Relaxed surfaces of Cu2Si3O7 (P21/m)

Miller indices refer to the conventional cell with roughly a = 6.7 Å, b = 20.6 Å, c = 5.1 Å, beta = 90.3°. A slab's termination, or an adsorbate's site, needn't be the most stable one. Unless it was free, the lattice is the bulk crystal's, which may come from another functional.

A (010) slab (8 Cu, 28 O and 12 Si atoms), relaxed in r2SCAN+rVV10+U:
48
Lattice="5.032 0 0 -0.0281 6.6768 0 0 0 32.4078" pbc="T T F"
O 4.703 0.675 7.152
Cu 0.856 5.945 7.212
Cu 3.377 6.045 7.213
O 2.16 4.65 7.275
O 1.435 2.275 8.236
O 3.951 3.008 8.225
Si 4.946 1.745 8.347
Si 2.433 3.53 8.411
O 4.702 1.033 9.775
O 2.228 4.136 9.895
Si 5.009 0.205 11.113
O 1.478 6.356 11.12
Si 2.467 5.075 11.176
O 3.995 5.602 11.204
O 4.749 1.196 12.35
O 2.163 4.209 12.492
Si 4.95 1.775 13.84
Si 2.426 3.527 13.936
O 3.965 3.037 14.041
O 1.449 2.244 14.058
O 4.649 0.63 14.944
O 2.135 4.576 15.131
Cu 0.8 5.87 15.091
Cu 3.272 6.051 15.166
Cu 1.732 0.626 17.242
Cu 4.204 0.806 17.317
O 2.869 2.101 17.276
O 0.355 6.047 17.464
O 3.555 4.432 18.349
O 1.039 3.64 18.367
Si 2.578 3.15 18.472
Si 0.053 4.901 18.568
O 2.841 2.468 19.916
O 0.255 5.481 20.058
O 1.008 1.074 21.204
Si 2.537 1.602 21.232
O 3.526 0.321 21.288
Si -0.005 6.472 21.294
O 2.776 2.541 22.513
O 0.301 5.644 22.632
Si 2.571 3.147 23.996
Si 0.057 4.932 24.061
O 1.053 3.669 24.183
O 3.569 4.402 24.172
O 2.843 2.027 25.133
Cu 1.627 0.631 25.195
Cu 4.147 0.732 25.196
O 0.3 6.002 25.255

A (120) slab (16 Cu, 56 O and 24 Si atoms), relaxed in r2SCAN+rVV10+U with the first 36 atoms held:
96
Lattice="5.032 0 0 -0.0562 24.3978 0 0 0 25.5177" pbc="T T F"
O 1.361 18.908 10.265
O 3.878 19.328 10.929
Si 2.522 7.068 11.077
Si 2.49 3.909 11.299
O 2.766 5.491 11.338
O 0.985 7.448 11.416
Si 2.342 19.487 11.413
Cu 0.749 11.483 11.492
O 0.263 23.81 11.529
O 4.629 14.773 11.608
Cu 3.227 11.533 11.665
O 2.054 21.057 11.665
O 3.502 7.888 12.068
Si 0.002 8.009 12.565
O 4.572 12.35 12.658
Cu 0.72 21.793 12.727
Cu 1.608 24.392 12.675
Cu 4.143 0.133 12.791
O 2.766 3.31 12.763
O 2.098 18.616 12.754
Cu 3.199 21.932 12.843
O 0.291 9.577 12.86
Si 4.861 13.918 12.952
O 1.361 14.039 13.449
O 2.809 0.87 13.853
O 0.234 7.154 13.909
Cu 1.636 10.393 13.852
Cu 4.115 10.444 14.026
O 4.544 22.514 13.989
Si 2.522 2.44 14.104
O 3.878 14.478 14.101
O 2.098 16.436 14.18
Si 2.374 18.017 14.219
Si 2.342 14.858 14.44
O 0.985 2.598 14.588
O 3.502 3.019 15.252
O 4.544 8.863 6.889
O 2.193 15.834 7.438
Si 4.86 10.139 7.713
Cu 0.898 17.218 7.702
Cu 3.379 17.297 7.743
O 1.309 10.695 7.779
Cu 3.669 7.954 8.227
O 3.837 11.24 8.227
O 2.092 13.181 8.204
O 4.673 18.501 8.326
O 0.45 4.09 8.576
Si 2.435 14.742 8.611
O 2.9 21.378 8.629
Si 2.307 11.658 8.658
Cu 1.471 5.625 8.851
O 3.993 14.717 9.082
Si 2.53 22.767 9.102
O 1.075 23.433 9.093
O 2.587 7.202 9.46
O 0.286 1.498 9.642
O 3.547 23.906 9.597
Si 0.032 3.139 9.78
O 1.473 15.076 9.87
Si 4.867 18.509 9.952
Si 0.044 24.334 9.976
O 3.482 3.246 10.214
O 2.09 11.241 10.197
Si 4.957 15.414 10.197
O 4.641 16.954 10.391
O 0.93 3.568 11.079
O 3.933 18.358 14.439
O 0.222 4.973 15.127
Si 4.938 6.512 15.321
O 2.774 10.685 15.32
O 1.381 18.68 15.303
Si 4.763 21.99 15.542
Si -0.003 3.417 15.566
O 3.391 6.851 15.648
Si 4.831 18.788 15.738
O 4.578 20.429 15.875
O 1.26 22.418 15.921
O 2.276 14.724 16.058
O 0.87 7.209 16.436
O 3.732 22.891 16.425
Si 2.277 23.557 16.415
Cu 3.392 16.301 16.667
O 1.963 0.549 16.888
Si 2.428 7.185 16.907
Si 2.556 10.269 16.86
O 4.414 17.837 16.941
O 0.191 3.425 17.192
O 2.771 8.746 17.314
O 1.026 10.687 17.291
Cu 1.195 13.972 17.291
O 3.554 11.231 17.738
Cu 1.485 4.63 17.775
Cu 3.965 4.708 17.815
Si 0.004 11.787 17.804
O 2.67 6.092 18.079
O 0.319 13.063 18.628

A (11-1) slab (24 Cu, 84 O and 36 Si atoms), relaxed in r2SCAN+rVV10+U with the first 50 atoms held:
144
Lattice="8.3438 0 0 -3.0177 20.8122 0 0 0 26.7358" pbc="T T F"
O 5.384 3.718 11.021
O 1.221 6.553 11.623
O 3.67 13.978 11.765
O 3.359 0.558 12.013
Si 1.749 0.702 12.023
Cu 6.157 7.571 12.039
O -0.511 16.829 12.283
Cu 2.896 17.928 12.285
O 2.703 20.31 12.32
Si 5.887 3.421 12.527
O 7.504 3.418 12.544
Cu 4.521 9.71 12.58
O 2.662 9.803 12.56
Cu 4.532 20.113 12.597
Si -0.937 11 12.711
O -1.953 20.192 12.65
O 1.378 2.025 12.877
O 6.35 9.787 12.911
Si 4.664 0.544 12.965
O 5.328 2.008 13.041
Si 1.749 6.128 13.093
O 3.359 6.266 13.139
O -1.601 12.384 13.197
Si 3.233 13.676 13.295
Si 0.494 3.241 13.441
O 1.378 4.58 13.381
O 2.349 12.337 13.354
O 5.328 4.533 13.539
O 0.368 10.651 13.597
Si 1.979 10.789 13.643
O -1.601 14.909 13.694
O 5.721 7.129 13.824
Si -0.937 16.373 13.771
O 2.349 14.892 13.858
Si 4.664 5.917 14.025
O 2.662 17.537 14.086
Cu 4.521 17.616 14.139
O 1.065 7.114 14.175
Cu -0.794 7.207 14.156
O 4.567 13.499 14.191
Si 6.184 13.496 14.209
O -1.994 17.419 14.416
O 4.238 0.088 14.452
Cu -2.187 19.801 14.451
Cu 5.914 9.346 14.697
Si 1.979 16.215 14.713
O 0.368 16.359 14.723
O 0.057 2.939 14.971
O 2.507 10.364 15.113
O -1.656 13.199 15.715
O 4.973 11.84 7.173
O 1.738 4.608 7.464
O 0.052 1.135 8.26
O 5.004 17.727 8.432
O -0.768 20.468 8.392
Cu -1.966 18.965 8.467
O 2.964 20.64 8.512
Si 2.513 3.924 8.589
O -0.425 10.292 8.647
Si 4.47 11.749 8.606
Cu 1.08 20.357 8.568
Si 6.889 1.106 8.68
O 2.454 2.279 8.747
O 4.174 4.169 8.662
Cu 1.371 10.522 8.659
O 6.231 2.519 8.859
Cu 3.053 8.743 8.899
O 3.223 10.61 8.929
Si 1.557 0.983 8.964
O 6.583 5.077 9.136
O 0.445 6.59 9.202
O -0.597 12.877 9.308
O 3.731 13.069 9.3
Si 5.503 3.861 9.425
Si 7.276 6.432 9.485
O 2.951 7.008 9.564
Si -1.121 11.293 9.639
O 3.726 15.686 9.706
O 5.614 11.312 9.769
Si 4.428 17.167 9.777
Si 0.049 14.155 9.889
O -0.381 17.938 9.866
O 2.046 4.547 10.107
Si 1.742 6.122 10.12
Cu 4.657 7.347 10.077
Cu 1.423 18.096 10.07
O 6.502 7.613 10.172
O 1.572 14.281 10.197
Si 3.259 14.251 10.218
O -0.9 15.347 10.185
O 3.252 18.136 10.448
Cu 2.971 20.268 10.405
O 1.161 0.878 10.535
Cu 2.841 10.294 10.767
Si -1.139 16.899 10.791
O 5.605 17.048 10.939
O -0.523 11.139 11.174
O 4.25 5.777 15.562
O 3.449 20.681 15.797
Si 4.866 0.018 15.945
Cu 0.886 6.623 15.968
O 2.566 16.039 16.2
Cu -2.261 17.461 16.331
O -2.542 19.593 16.288
O 2.155 2.636 16.539
Si 0.468 2.666 16.518
O 4.628 1.57 16.551
O 5.569 9.304 16.564
Si 1.985 10.795 16.616
O 1.681 12.37 16.628
Cu -0.93 9.57 16.659
Cu -0.713 19.634 16.666
Si 3.678 2.762 16.847
O 1.091 19.792 16.87
O 0.001 1.231 17.03
O 6.457 5.605 16.967
Si 4.625 20.562 16.959
Si 4.849 5.624 17.097
O 0.776 9.909 17.172
Si 4.795 10.485 17.251
Si -1.776 13.056 17.31
O -0.004 3.848 17.436
O 4.325 4.04 17.428
O 3.283 10.327 17.534
O 5.488 11.84 17.6
O 0.504 6.307 17.807
Cu 0.674 8.174 17.837
Si 2.17 15.934 17.772
O 5.84 14.398 17.876
O 1.273 14.638 17.989
Si -0.743 5.168 18.13
Cu 2.357 6.395 18.077
O 4.152 6.625 18.088
O -0.447 12.748 18.074
Si 1.214 12.993 18.147
Si 5.182 15.811 18.056
O -2.255 17.09 18.224
Cu -0.37 17.372 18.168
O 1.478 17.261 18.343
Cu 2.675 18.764 18.269
O 4.049 20.002 18.304
O 3.675 15.782 18.476
O 1.989 12.309 19.272
O 7.098 5.077 19.563

A (112) slab (40 Cu, 140 O and 60 Si atoms), relaxed in r2SCAN+rVV10+U with the first 96 atoms held:
240
Lattice="14.2902 0 0 -6.2492 20.5539 0 0 0 26.8985" pbc="T T F"
O 4.496 1.841 11.093
Si 4.167 5.81 11.106
O 9.069 9.729 11.142
O 0.193 8.745 11.171
Si -0.222 18.902 11.381
O 6.604 8.766 11.451
O 0.468 17.449 11.546
O 2.76 16.142 11.582
Si 9.627 5.883 11.743
O 8.671 7.168 11.652
Cu 10.854 9.886 11.741
O 0.193 2.966 11.836
Cu 3.534 9.941 11.762
O 0.468 14.861 11.844
O 8.671 4.612 11.946
Si 8.139 8.661 11.933
O 9.189 16.173 11.852
Cu -4.409 20.232 11.88
Cu 2.562 20.182 11.912
O 9.069 2.002 12.032
O 0.879 12.226 12.036
Si -0.222 13.408 12.014
Si 5.277 18.946 12.003
O 6.604 3.009 12.114
O 6.812 19.158 12.449
Si -0.652 8.76 12.549
O -1.753 9.941 12.526
O 4.347 20.166 12.531
Si 8.139 3.221 12.559
Si 5.277 13.506 12.63
O 4.745 17.556 12.617
Cu 3.534 1.936 12.683
Cu 10.854 1.985 12.651
O 4.227 5.995 12.711
O -1.342 7.307 12.719
O -1.067 19.202 12.727
Cu 9.882 12.226 12.801
Cu 2.562 12.282 12.822
Si 3.789 16.284 12.82
O 4.745 15 12.911
O -1.342 4.719 13.017
O 10.656 6.026 12.981
O 6.812 13.401 13.112
Si -0.652 3.265 13.182
O 12.537 2.11 13.428
Si 12.207 6.079 13.441
O 4.347 12.438 13.42
O -1.067 13.422 13.392
O 8.234 9.014 13.506
O 2.819 9.998 13.478
Si 9.249 16.358 13.457
O -5.37 20.327 13.47
Si 7.818 19.171 13.717
O 0.355 9.035 13.787
O -3.489 16.411 13.918
O 8.509 17.718 13.882
O 2.421 7.437 13.987
Si 3.378 6.152 14.078
Cu -2.715 10.21 14.097
Cu 4.605 10.155 14.077
O 8.234 3.235 14.172
O 8.509 15.13 14.18
O 2.94 16.442 14.187
Cu -3.688 20.451 14.248
Cu 3.632 20.501 14.215
O 2.421 4.88 14.282
Si 1.89 8.93 14.269
Si 7.818 13.677 14.349
Si -0.973 19.215 14.339
O 2.819 2.271 14.368
O 0.355 3.278 14.45
O 8.92 12.495 14.372
O 0.563 19.427 14.785
Si 1.89 3.49 14.895
Si 7.389 9.029 14.885
O 6.288 10.21 14.862
O -1.902 20.435 14.866
Cu 11.575 2.205 15.019
Cu 4.605 2.254 14.987
O 12.267 6.264 15.047
Si -0.973 13.775 14.966
O -1.504 17.825 14.952
O 6.699 7.576 15.054
Cu 3.632 12.495 15.137
O 6.973 19.471 15.062
Cu -3.688 12.551 15.157
O -1.504 15.268 15.247
Si -2.46 16.553 15.156
O 4.407 6.295 15.316
O 6.699 4.988 15.352
O 0.563 13.67 15.448
Si 7.389 3.534 15.518
O 6.973 13.691 15.728
O 8.92 0.042 15.806
O -1.902 12.707 15.756
Si 3 16.627 15.793
O 10.637 9.333 7.826
O 4.947 18.944 7.883
O 2.505 20.284 7.875
O 2.442 5.248 8.106
O 9.074 6.067 8.14
Si 1.944 16.035 8.085
O 2.715 17.547 8.128
Si 3.356 18.977 8.075
O 3.305 15.03 8.243
O -3.209 18.58 8.226
O 11.076 4.293 8.321
Cu -5.004 18.99 8.284
O 11.651 6.82 8.372
Si -2.553 8.4 8.41
Cu 7.908 7.41 8.498
O 5.139 13.203 8.522
Cu 7.814 1.79 8.644
Si 3.581 13.547 8.74
O 7.463 19.501 8.665
O 10.707 1.637 8.758
Si 10.456 5.759 8.785
O 6.512 8.578 8.809
O -3.225 12.851 8.816
O -1.16 8.903 8.915
Si 11.523 2.951 9.011
O 1.182 9.906 9.023
Cu 7.19 10.318 8.956
O 6.57 17.102 9.016
Si 6.133 18.719 8.999
Cu 9.327 12.273 9.149
Cu 0.289 0.509 9.207
O 0.883 7.203 9.151
O 2.544 12.577 9.288
O 9.161 16.201 9.343
Si 1.669 5.762 9.356
Cu 9.651 9.563 9.385
Cu 2.961 9.748 9.382
O 7.426 12.109 9.42
Si 7.615 16.008 9.415
O 1.115 2.127 9.539
O 6.488 2.712 9.454
O 1.18 15.926 9.517
Cu 1.683 20.171 9.546
Si 0.34 8.641 9.561
O 12.91 2.901 9.732
Si 6.261 13.143 9.713
O 7.003 14.629 9.747
Si -2.759 18.809 9.737
O 0.45 4.755 9.874
O -1.154 18.937 10.056
Cu 2.85 1.711 10.203
Si 0.179 3.236 10.237
Si 5.642 8.452 10.183
O 4.583 9.687 10.206
Cu 9.695 1.728 10.313
Si -2.781 13.209 10.309
O -3.539 20.12 10.312
O 10.521 5.69 10.412
O 4.982 7.006 10.376
Cu 1.292 11.327 10.395
O 5.317 18.948 10.373
O -3.197 14.791 10.645
Si -4.016 16.137 10.634
O -3.165 17.47 10.646
O 4.869 4.421 10.718
O 2.608 5.92 10.711
O -1.206 13.146 10.744
Si 5.642 2.982 10.772
O 5.341 13.12 11.042
Si 1.198 16.086 11.129
O -3.627 12.156 11.21
O 0.885 20.064 11.189
O 6.282 2.372 15.709
O 10.794 10.28 15.689
Si 5.968 6.35 15.77
O 1.826 9.317 15.856
Si 1.524 19.455 16.126
O 8.373 9.29 16.155
O 4.559 16.517 16.188
O 2.298 18.016 16.181
O 10.332 4.967 16.252
Si 11.183 6.3 16.265
O 10.363 7.646 16.254
O 1.849 3.488 16.525
Cu 5.875 11.109 16.503
O 2.184 15.43 16.522
O -3.354 16.747 16.486
Cu 3.721 0.154 16.586
O 10.705 2.316 16.587
Si 9.948 9.227 16.59
Cu 10.566 0.171 16.696
O 2.584 12.75 16.693
Si 1.525 13.984 16.716
Si 6.988 19.201 16.662
O 8.321 3.5 16.843
O 6.717 17.681 17.024
Si 9.926 3.627 17.161
O 0.164 7.808 17.152
Si 0.906 9.294 17.185
O -5.743 19.536 17.167
Si 6.827 13.796 17.338
Cu 5.484 2.266 17.352
O 5.986 6.511 17.382
O 0.678 19.725 17.445
O 6.052 20.309 17.36
Si -0.448 6.428 17.483
O -0.259 10.328 17.478
Cu 4.206 12.688 17.517
Cu -2.484 12.874 17.514
Si 5.498 16.675 17.542
O 12.296 6.235 17.555
O 4.623 9.86 17.611
Cu 13.127 1.374 17.692
Cu -2.16 10.163 17.749
O 6.284 15.234 17.747
Si 1.034 3.717 17.899
O 0.597 5.335 17.882
Cu -0.024 12.118 17.942
O 5.985 12.531 17.876
Si -4.356 19.485 17.888
O 8.327 13.533 17.984
O 2.709 0.246 18.14
O 10.392 9.585 18.083
O 0.654 13.859 18.089
Si -3.289 16.678 18.114
O -0.296 2.935 18.233
Si 3.585 8.889 18.159
Cu 5.602 0.093 18.255
O 2.028 9.234 18.377
Cu -0.742 15.027 18.401
Si 9.719 14.036 18.488
O -4.484 15.616 18.527
Cu 12.171 3.447 18.614
O -3.91 18.144 18.578
O 10.376 3.857 18.672
O 3.862 7.406 18.655
Si 3.811 3.459 18.824
O 4.451 4.889 18.771
Si 5.223 6.402 18.813
O -1.907 16.369 18.759
O 4.724 17.188 18.792
O 4.662 2.152 19.024
O 2.22 3.493 19.016
O -3.47 13.104 19.072

A (101) slab (24 Cu, 84 O and 36 Si atoms), relaxed in r2SCAN+rVV10+U with the first 80 atoms held:
144
Lattice="8.3776 0 0 0 20.419 0 0 0 29.1566" pbc="T T F"
O 7.602 2.207 11.585
O 3.452 5.105 11.565
O 7.602 8.002 11.585
O 5.256 1.163 12.096
O 1.212 3.818 12.149
O 1.212 6.391 12.149
O 5.256 9.046 12.096
O 5.62 3.802 12.317
O 5.62 6.407 12.317
Cu 3.421 1.128 12.378
Cu 3.421 9.081 12.378
O 1.535 1.216 12.465
Si 6.282 2.339 12.513
Si 2.114 5.105 12.472
Si 6.282 7.87 12.513
O 1.535 8.994 12.465
Si 6.694 12.549 12.634
Si 6.694 18.08 12.634
O 3.063 11.425 12.681
Si 2.483 15.314 12.675
O 3.063 19.203 12.681
Cu 1.177 11.338 12.768
O 7.356 14.012 12.829
O 7.356 16.617 12.829
Cu 1.177 19.291 12.768
O 3.386 14.028 12.997
O 3.386 16.601 12.997
O 7.719 11.373 13.051
O 7.719 19.256 13.051
O 5.374 12.417 13.561
Si 3.769 12.576 13.578
O 1.146 15.314 13.582
Si 7.905 15.314 13.592
Si 3.769 18.052 13.578
O 5.374 18.212 13.561
O 2.543 5.105 14.031
O 6.708 2.196 14.066
O 6.708 8.014 14.066
Cu 1.74 1.076 14.309
Cu 1.74 9.134 14.309
Cu 8.196 11.285 14.848
Cu 8.196 19.343 14.848
O 3.228 12.405 15.091
O 7.393 15.314 15.126
O 3.228 18.223 15.091
O 4.562 2.207 15.595
Si 6.167 2.367 15.578
O 0.412 5.105 15.575
Si 2.032 5.105 15.565
Si 6.167 7.843 15.578
O 4.562 8.002 15.595
O 2.217 1.163 16.106
O 2.217 9.046 16.106
O 6.551 3.818 16.159
O 6.551 6.391 16.159
O 2.581 3.802 16.327
O 2.581 6.407 16.327
Cu 0.381 1.128 16.389
Cu 0.381 9.081 16.389
O 6.873 1.216 16.476
Si 3.243 2.339 16.523
Si 7.453 5.105 16.482
Si 3.243 7.87 16.523
O 6.873 8.994 16.476
Si 3.654 12.549 16.644
Si 3.654 18.08 16.644
O 0.024 11.425 16.691
Si 7.822 15.314 16.685
O 0.024 19.203 16.691
Cu 6.516 11.338 16.779
O 4.316 14.012 16.84
O 4.316 16.617 16.84
Cu 6.516 19.291 16.779
O 0.346 14.028 17.008
O 0.346 16.601 17.008
O 4.68 11.373 17.061
O 4.68 19.256 17.061
O 2.334 12.417 17.572
O 6.485 15.314 17.592
O 2.334 18.212 17.572
O 1.815 11.565 8.135
O 1.815 19.064 8.135
Cu 3.542 11.353 8.523
Cu 3.542 19.276 8.523
O 7.708 12.233 8.779
O 7.708 18.396 8.779
O 5.309 11.234 8.993
O 1.171 14.012 8.986
O 5.749 13.954 9.024
O 3.455 15.314 8.953
Si 4.999 15.314 9.024
O 1.171 16.616 8.986
O 5.749 16.675 9.024
O 5.309 19.395 8.993
Si 0.923 12.387 9.184
Si 0.923 18.241 9.184
Si 6.298 12.419 9.465
Si 1.877 15.314 9.532
Si 6.298 18.209 9.465
O 5.658 5.105 9.933
Cu 5.085 0.147 10.504
Cu 5.085 10.063 10.504
Cu 2.93 11.215 10.744
O 1.109 11.996 10.723
O 1.109 18.633 10.723
Cu 2.93 19.413 10.744
O 6.265 12.463 11.079
O 2.069 15.314 11.128
O 6.265 18.166 11.079
Si 5.146 5.105 11.374
Si 0.663 2.401 12.065
Si 0.663 7.809 12.065
Si 0.896 12.61 17.091
Si 0.896 18.018 17.091
Si 4.791 15.314 17.782
O 7.867 5.105 18.028
O 3.671 2.253 18.078
O 3.671 7.956 18.078
Cu 7.006 1.006 18.412
O 0.45 1.786 18.434
O 0.45 8.423 18.434
Cu 7.006 9.204 18.412
Cu 4.851 10.356 18.653
Cu 4.851 20.272 18.653
O 4.278 15.314 19.223
Si 8.06 5.105 19.625
Si 3.638 2.21 19.692
Si 3.638 8 19.692
Si 0.635 2.178 19.973
Si 0.635 8.032 19.973
O 4.187 3.744 20.132
Si 4.937 5.105 20.133
O 4.187 6.465 20.132
O 4.627 1.024 20.163
O 0.388 3.803 20.171
O 6.481 5.105 20.203
O 0.388 6.407 20.171
O 4.627 9.185 20.163
O 2.228 2.023 20.378
O 2.228 8.186 20.378
Cu 6.394 1.143 20.634
Cu 6.394 9.066 20.634
O 8.121 1.355 21.022
O 8.121 8.854 21.022

A (101) slab (40 Cu, 140 O and 60 Si atoms), relaxed in r2SCAN+rVV10+U with the first 86 atoms held:
240
Lattice="8.3776 0 0 0 20.419 0 0 0 37.1774" pbc="T T F"
O 4.562 2.207 15.595
Si 6.167 2.367 15.578
O 0.412 5.105 15.575
Si 2.032 5.105 15.565
Si 6.167 7.843 15.578
O 4.562 8.002 15.595
O 2.217 1.163 16.106
O 2.217 9.046 16.106
O 6.551 3.818 16.159
O 6.551 6.391 16.159
O 2.581 3.802 16.327
O 2.581 6.407 16.327
Cu 0.381 1.128 16.389
Cu 0.381 9.081 16.389
O 6.873 1.216 16.476
Si 3.243 2.339 16.523
Si 7.453 5.105 16.482
Si 3.243 7.87 16.523
O 6.873 8.994 16.476
Si 3.654 12.549 16.644
Si 3.654 18.08 16.644
O 0.024 11.425 16.691
Si 7.822 15.314 16.685
O 0.024 19.203 16.691
Cu 6.516 11.338 16.779
O 4.316 14.012 16.84
O 4.316 16.617 16.84
Cu 6.516 19.291 16.779
O 0.346 14.028 17.008
O 0.346 16.601 17.008
O 4.68 11.373 17.061
O 4.68 19.256 17.061
O 2.334 12.417 17.572
Si 0.73 12.576 17.589
Si 4.865 15.314 17.602
O 6.485 15.314 17.592
Si 0.73 18.052 17.589
O 2.334 18.212 17.572
O 7.881 5.105 18.041
O 3.669 2.196 18.076
O 3.669 8.014 18.076
Cu 7.079 1.076 18.319
Cu 7.079 9.134 18.319
Cu 5.157 11.285 18.858
Cu 5.157 19.343 18.858
O 0.189 12.405 19.101
O 4.354 15.314 19.136
O 0.189 18.223 19.101
O 1.523 2.207 19.606
Si 3.128 2.367 19.589
O 5.751 5.105 19.585
Si 7.37 5.105 19.575
Si 3.128 7.843 19.589
O 1.523 8.002 19.606
O 7.555 1.163 20.116
O 7.555 9.046 20.116
O 3.511 3.818 20.17
O 3.511 6.391 20.17
O 7.919 3.802 20.338
O 7.919 6.407 20.338
Cu 5.72 1.128 20.399
Cu 5.72 9.081 20.399
O 3.834 1.216 20.486
Si 0.203 2.339 20.533
Si 4.413 5.105 20.493
Si 0.203 7.87 20.533
O 3.834 8.994 20.486
O 5.362 11.425 20.702
Si 0.615 12.549 20.654
Si 4.782 15.314 20.695
Si 0.615 18.08 20.654
O 5.362 19.203 20.702
Cu 3.476 11.338 20.789
Cu 3.476 19.291 20.789
O 1.277 14.012 20.85
O 1.277 16.617 20.85
O 5.684 14.028 21.018
O 5.684 16.601 21.018
O 1.641 11.373 21.072
O 1.641 19.256 21.072
O 7.673 12.417 21.582
Si 6.068 12.576 21.599
Si 1.826 15.314 21.612
O 3.445 15.314 21.602
Si 6.068 18.052 21.599
O 7.673 18.212 21.582
O 1.903 11.467 8.295
O 1.903 19.162 8.295
Cu 3.648 11.318 8.621
Cu 3.648 19.311 8.621
O 7.843 12.261 8.897
O 1.37 14.013 8.889
O 5.853 13.957 8.935
O 1.37 16.616 8.889
O 5.853 16.671 8.935
O 7.843 18.367 8.897
O 5.445 11.239 8.972
O 5.445 19.39 8.972
Si 5.112 15.314 9.105
Si 1.06 12.429 9.258
Si 1.06 18.2 9.258
O 3.599 15.314 9.4
Si 6.387 12.449 9.473
Si 6.387 18.18 9.473
Si 1.93 15.314 9.597
O 5.81 5.105 10.252
Cu 5.139 0.13 10.464
Cu 5.139 10.079 10.464
O 1.289 12.225 10.832
O 1.289 18.404 10.832
Cu 2.992 11.213 10.864
Cu 2.992 19.415 10.864
O 6.255 12.559 11.076
O 6.255 18.069 11.076
O 1.732 15.314 11.191
O 3.33 5.105 11.479
O 7.376 2.387 11.591
Si 5.017 5.105 11.559
O 7.376 7.822 11.591
O 1.443 1.204 11.7
O 1.443 9.006 11.7
Si 0.539 2.446 11.839
Si 0.539 7.764 11.839
Cu 3.286 1.228 11.925
Cu 3.286 8.981 11.925
O 5.126 1.194 12.018
O 5.126 9.016 12.018
O 1.118 3.84 12.245
O 1.118 6.37 12.245
Si 2.125 5.105 12.493
Si 6.028 2.41 12.557
O 5.274 3.811 12.585
O 5.274 6.399 12.585
Si 6.028 7.799 12.557
Cu 1.013 11.328 12.652
Si 6.636 12.58 12.651
Si 2.329 15.314 12.681
Si 6.636 18.048 12.651
Cu 1.013 19.3 12.652
O 2.962 11.263 12.948
O 3.234 13.993 12.903
O 7.348 14.008 12.888
O 3.234 16.635 12.903
O 7.348 16.62 12.888
O 2.962 19.366 12.948
O 7.537 11.322 13.078
O 7.537 19.307 13.078
O 5.266 12.503 13.51
O 5.266 18.126 13.51
Si 3.664 12.589 13.577
Si 3.664 18.04 13.577
O 1.107 15.314 13.734
Si 7.87 15.314 13.654
O 6.658 2.154 14.043
O 2.545 5.105 14.035
O 6.658 8.055 14.043
Cu 2.268 0.072 14.513
Cu 2.268 10.137 14.513
Cu 8.216 11.256 14.825
Cu 8.216 19.373 14.825
O 3.171 12.497 15.115
O 3.171 18.132 15.115
O 7.309 15.314 15.161
O 4.926 5.105 22.016
O 0.687 2.287 22.063
O 0.687 7.922 22.063
Cu 4.02 1.046 22.352
Cu 4.02 9.163 22.352
Cu 1.59 10.282 22.665
Cu 1.59 20.347 22.665
O 5.577 12.364 23.134
O 1.312 15.314 23.142
O 5.577 18.265 23.134
O 2.75 5.105 23.443
Si 4.365 5.105 23.524
Si 0.193 2.379 23.6
Si 0.193 7.83 23.6
O 6.969 2.293 23.668
O 6.969 7.916 23.668
O 4.698 1.112 24.099
O 4.698 9.097 24.099
O 0.896 1.053 24.23
O 0.896 9.156 24.23
O 0.624 3.784 24.274
O 4.888 3.799 24.289
O 0.624 6.426 24.274
O 4.888 6.411 24.289
Cu 2.845 1.119 24.526
Si 5.599 2.371 24.527
Si 1.529 5.105 24.497
Si 5.599 7.839 24.527
Cu 2.845 9.091 24.526
Si 6.207 12.62 24.62
O 6.961 14.02 24.592
O 6.961 16.608 24.592
Si 6.207 18.009 24.62
Si 1.733 15.314 24.684
O 2.739 14.049 24.932
O 2.739 16.579 24.932
O 7.109 11.403 25.159
O 7.109 19.225 25.159
Cu 0.572 11.438 25.252
Si 3.319 12.655 25.339
Si 3.319 17.973 25.339
Cu 0.572 19.191 25.252
O 2.415 11.413 25.478
O 2.415 19.215 25.478
O 4.859 12.597 25.586
Si 7.218 15.314 25.619
O 4.859 18.032 25.586
O 0.528 15.314 25.698
O 2.126 5.105 25.986
O 5.98 2.35 26.101
O 5.98 7.86 26.101
Cu 0.866 1.004 26.314
O 2.569 2.015 26.345
O 2.569 8.194 26.345
Cu 0.866 9.206 26.314
Cu 7.096 10.34 26.713
Cu 7.096 20.289 26.713
O 6.425 15.314 26.926
Si 1.928 5.105 27.581
Si 5.848 2.239 27.704
Si 5.848 7.97 27.704
O 0.259 5.105 27.777
Si 2.798 2.219 27.92
Si 2.798 7.99 27.92
Si 7.123 5.105 28.072
O 6.79 1.029 28.206
O 6.382 3.748 28.242
O 6.382 6.462 28.242
O 6.79 9.18 28.206
O 4.392 2.052 28.28
O 2.488 3.803 28.289
O 2.488 6.406 28.289
O 4.392 8.158 28.28
Cu 0.209 1.108 28.556
Cu 0.209 9.101 28.556
O 1.955 1.257 28.883
O 1.955 8.952 28.883
